Relaxed structures from a DFT study of these cases:
- Al (Fm-3m)
- pseudomorphic Al on bare θ-TaN(0001), ending in Ta

They can include metastable forms and reference structures, such as a clean host or a free molecule. Learned potentials proposed many of the starting structures, and made any amorphous part.

Whole layers (AlN3Ta4, net moment 0.7 μB), relaxed in r2SCAN+rVV10 with the first 3 atoms held:
8
Lattice="2.5375 -1.465 0 0 2.93 0 0 0 30.6" pbc="T T F"
Ta 0 0 2
N 0.846 1.465 3.44
Ta 0 0 4.88
N 0.846 1.465 6.331
Ta 0 0 7.768
N 0.846 1.465 9.198
Ta 0 0 10.647
Al 1.692 0 12.924

Whole layers (AlN3Ta4, net moment 0.8 μB), relaxed in r2SCAN+rVV10 with the first 3 atoms held:
8
Lattice="2.5375 -1.465 0 0 2.93 0 0 0 30.6" pbc="T T F"
Ta 0 0 2
N 0.846 1.465 3.44
Ta 0 0 4.88
N 0.846 1.465 6.325
Ta 0 0 7.768
N 0.846 1.465 9.19
Ta 0 0 10.649
Al 0 0 13.369

Whole layers (AlN3Ta4, net moment 0.7 μB), relaxed in r2SCAN+rVV10 with the first 3 atoms held:
8
Lattice="2.5375 -1.465 0 0 2.93 0 0 0 30.6" pbc="T T F"
Ta 0 0 2
N 0.846 1.465 3.44
Ta 0 0 4.88
N 0.846 1.465 6.331
Ta 0 0 7.768
N 0.846 1.464 9.196
Ta 0 2.93 10.648
Al 0.846 1.464 12.929

Whole layers (AlN3Ta4), relaxed in PBEsol with the first 3 atoms held:
8
Lattice="2.5375 -1.465 0 0 2.93 0 0 0 30.6" pbc="T T F"
Ta 0 0 2
N 0.846 1.465 3.44
Ta 0 0 4.88
N 0.846 1.465 6.324
Ta 0 0 7.757
N 0.846 1.465 9.18
Ta 0 0 10.619
Al 0.846 1.465 12.893

Whole layers (AlN3Ta4), relaxed in rev-vdW-DF2 with the first 3 atoms held:
8
Lattice="2.5375 -1.465 0 0 2.93 0 0 0 30.6" pbc="T T F"
Ta 0 0 2
N 0.846 1.465 3.44
Ta 0 0 4.88
N 0.846 1.465 6.337
Ta 0 0 7.781
N 0.846 1.465 9.217
Ta 0 0 10.672
Al 0.846 1.465 12.967

Whole layers (AlN3Ta4, net moment 0.3 μB), relaxed in RPBE with the first 3 atoms held:
8
Lattice="2.5375 -1.465 0 0 2.93 0 0 0 30.6" pbc="T T F"
Ta 0 0 2
N 0.846 1.465 3.44
Ta 0 0 4.88
N 0.846 1.465 6.354
Ta 0 0 7.812
N 0.846 1.465 9.266
Ta 0 0 10.736
Al 0.846 1.465 13.067

Whole layers (Al2N3Ta4, net moment 0.3 μB), relaxed in r2SCAN+rVV10 with the first 3 atoms held:
9
Lattice="2.5375 -1.465 0 0 2.93 0 0 0 30.6" pbc="T T F"
Ta 0 0 2
N 0.846 1.465 3.44
Ta 0 0 4.88
N 0.846 1.465 6.325
Ta 0 0 7.767
N 0.846 1.465 9.194
Ta 0 0 10.651
Al 0.846 1.465 12.921
Al 0 0 15.214

Whole layers (Al2N3Ta4, net moment 0.3 μB), relaxed in r2SCAN+rVV10 with the first 3 atoms held:
9
Lattice="2.5375 -1.465 0 0 2.93 0 0 0 30.6" pbc="T T F"
Ta 0 0 2
N 0.846 1.465 3.44
Ta 0 0 4.88
N 0.846 1.465 6.323
Ta 0 0 7.768
N 0.846 1.465 9.193
Ta 0 0 10.649
Al 0.846 1.466 12.932
Al 1.689 0.005 15.259

Whole layers (Al2N3Ta4, net moment 0.3 μB), relaxed in r2SCAN+rVV10 with the first 3 atoms held:
9
Lattice="2.5375 -1.465 0 0 2.93 0 0 0 30.6" pbc="T T F"
Ta 0 0 2
N 0.846 1.465 3.44
Ta 0 0 4.88
N 0.846 1.465 6.327
Ta 2.537 -1.465 7.768
N 0.845 1.465 9.196
Ta 2.537 -1.465 10.649
Al 1.691 0 12.911
Al 0 0 15.206

Whole layers (Al2N3Ta4, net moment 0.3 μB), relaxed in r2SCAN+rVV10 with the first 3 atoms held:
9
Lattice="2.5375 -1.465 0 0 2.93 0 0 0 30.6" pbc="T T F"
Ta 0 0 2
N 0.846 1.465 3.44
Ta 0 0 4.88
N 0.846 1.465 6.321
Ta 0 0 7.768
N 0.846 1.465 9.188
Ta 0 0 10.649
Al 0 0 13.341
Al 0.846 1.465 15.566

Whole layers (Al2N3Ta4, net moment 0.3 μB), relaxed in r2SCAN+rVV10 with the first 3 atoms held:
9
Lattice="2.5375 -1.465 0 0 2.93 0 0 0 30.6" pbc="T T F"
Ta 0 0 2
N 0.846 1.465 3.44
Ta 0 0 4.88
N 0.846 1.465 6.325
Ta 0 0 7.768
N 0.846 1.465 9.195
Ta 0 0 10.648
Al 1.692 -0.001 12.919
Al 0.846 1.465 15.258

Whole layers (Al2N3Ta4), relaxed in PBEsol with the first 3 atoms held:
9
Lattice="2.5375 -1.465 0 0 2.93 0 0 0 30.6" pbc="T T F"
Ta 0 0 2
N 0.846 1.465 3.44
Ta 0 0 4.88
N 0.846 1.465 6.318
Ta 0 0 7.756
N 0.846 1.465 9.177
Ta 0 0 10.621
Al 0.846 1.465 12.896
Al 1.692 0 15.236

Whole layers (Al2N3Ta4), relaxed in rev-vdW-DF2 with the first 3 atoms held:
9
Lattice="2.5375 -1.465 0 0 2.93 0 0 0 30.6" pbc="T T F"
Ta 0 0 2
N 0.846 1.465 3.44
Ta 0 0 4.88
N 0.846 1.465 6.33
Ta 2.537 -1.465 7.781
N 0.845 1.465 9.214
Ta 2.537 1.465 10.674
Al 0.845 1.465 12.96
Al 1.691 0 15.33

Whole layers (Al2N3Ta4), relaxed in RPBE with the first 3 atoms held:
9
Lattice="2.5375 -1.465 0 0 2.93 0 0 0 30.6" pbc="T T F"
Ta 0 0 2
N 0.846 1.465 3.44
Ta 0 0 4.88
N 0.846 1.465 6.346
Ta 2.537 -1.465 7.812
N 0.845 1.465 9.261
Ta 2.537 -1.465 10.737
Al 0.845 1.465 13.057
Al 1.691 0 15.439

Whole layers (Al3N3Ta4, net moment 0.3 μB), relaxed in r2SCAN+rVV10 with the first 3 atoms held:
10
Lattice="2.5375 -1.465 0 0 2.93 0 0 0 30.6" pbc="T T F"
Ta 0 0 2
N 0.846 1.465 3.44
Ta 0 0 4.88
N 0.846 1.465 6.321
Ta 0 0 7.767
N 0.846 1.465 9.19
Ta 2.537 -1.465 10.652
Al 0.845 1.465 12.915
Al 1.69 0 15.206
Al 0.844 1.465 17.506

Whole layers (Al3N3Ta4, net moment 0.3 μB), relaxed in r2SCAN+rVV10 with the first 3 atoms held:
10
Lattice="2.5375 -1.465 0 0 2.93 0 0 0 30.6" pbc="T T F"
Ta 0 0 2
N 0.846 1.465 3.44
Ta 0 0 4.88
N 0.846 1.465 6.326
Ta 0 0 7.768
N 0.846 1.465 9.194
Ta 0 0 10.652
Al 1.692 0 12.894
Al 0 2.929 15.145
Al 1.692 -0.001 17.45

Whole layers (Al3N3Ta4, net moment 0.3 μB), relaxed in r2SCAN+rVV10 with the first 3 atoms held:
10
Lattice="2.5375 -1.465 0 0 2.93 0 0 0 30.6" pbc="T T F"
Ta 0 0 2
N 0.846 1.465 3.44
Ta 0 0 4.88
N 0.846 1.465 6.324
Ta 0 0 7.767
N 0.846 1.465 9.191
Ta 0 0 10.654
Al 0.846 1.465 12.9
Al 0 0 15.155
Al 0.846 1.465 17.46

Whole layers (Al3N3Ta4, net moment 0.3 μB), relaxed in r2SCAN+rVV10 with the first 3 atoms held:
10
Lattice="2.5375 -1.465 0 0 2.93 0 0 0 30.6" pbc="T T F"
Ta 0 0 2
N 0.846 1.465 3.44
Ta 0 0 4.88
N 0.846 1.465 6.324
Ta 0 0 7.767
N 0.846 1.465 9.192
Ta 0 0 10.654
Al 0.847 1.464 12.9
Al 0 2.929 15.14
Al 1.693 -0.002 17.422

Whole layers (Al3N3Ta4, net moment 0.3 μB), relaxed in r2SCAN+rVV10 with the first 3 atoms held:
10
Lattice="2.5375 -1.465 0 0 2.93 0 0 0 30.6" pbc="T T F"
Ta 0 0 2
N 0.846 1.465 3.44
Ta 0 0 4.88
N 0.846 1.465 6.327
Ta 0 0 7.767
N 0.846 1.465 9.194
Ta 0 0 10.652
Al 1.69 0 12.89
Al 2.534 1.465 15.13
Al 0.838 1.465 17.404

Whole layers (Al3N3Ta4, net moment 0.3 μB), relaxed in r2SCAN+rVV10 with the first 3 atoms held:
10
Lattice="2.5375 -1.465 0 0 2.93 0 0 0 30.6" pbc="T T F"
Ta 0 0 2
N 0.846 1.465 3.44
Ta 0 0 4.88
N 0.846 1.465 6.324
Ta 0 0 7.768
N 0.846 1.465 9.193
Ta 0.001 0 10.652
Al 1.692 0 12.902
Al 0.846 1.465 15.171
Al 2.536 1.465 17.444

Whole layers (Al3N3Ta4, net moment 0.3 μB), relaxed in r2SCAN+rVV10 with the first 3 atoms held:
10
Lattice="2.5375 -1.465 0 0 2.93 0 0 0 30.6" pbc="T T F"
Ta 0 0 2
N 0.846 1.465 3.44
Ta 0 0 4.88
N 0.846 1.465 6.322
Ta 0 0 7.767
N 0.846 1.465 9.191
Ta 0 2.93 10.653
Al 0.846 1.465 12.912
Al 1.693 -0.002 15.181
Al 2.535 -1.461 17.457

Whole layers (Al3N3Ta4), relaxed in PBEsol with the first 3 atoms held:
10
Lattice="2.5375 -1.465 0 0 2.93 0 0 0 30.6" pbc="T T F"
Ta 0 0 2
N 0.846 1.465 3.44
Ta 0 0 4.88
N 0.846 1.465 6.316
Ta 0 0 7.756
N 0.846 1.465 9.175
Ta 0 0 10.624
Al 0.846 1.465 12.878
Al 1.692 0 15.156
Al 0 0 17.445

Whole layers (Al3N3Ta4), relaxed in rev-vdW-DF2 with the first 3 atoms held:
10
Lattice="2.5375 -1.465 0 0 2.93 0 0 0 30.6" pbc="T T F"
Ta 0 0 2
N 0.846 1.465 3.44
Ta 0 0 4.88
N 0.845 1.465 6.328
Ta 2.536 1.465 7.781
N 0.844 1.465 9.212
Ta 2.536 1.465 10.678
Al 0.844 1.465 12.946
Al 1.69 0 15.236
Al 2.536 1.465 17.554

Whole layers (Al3N3Ta4), relaxed in RPBE with the first 3 atoms held:
10
Lattice="2.5375 -1.465 0 0 2.93 0 0 0 30.6" pbc="T T F"
Ta 0 0 2
N 0.846 1.465 3.44
Ta 0 0 4.88
N 0.845 1.465 6.344
Ta 2.536 1.465 7.811
N 0.844 1.465 9.258
Ta 2.535 1.465 10.74
Al 0.844 1.465 13.039
Al 1.689 0 15.349
Al 2.535 1.465 17.679
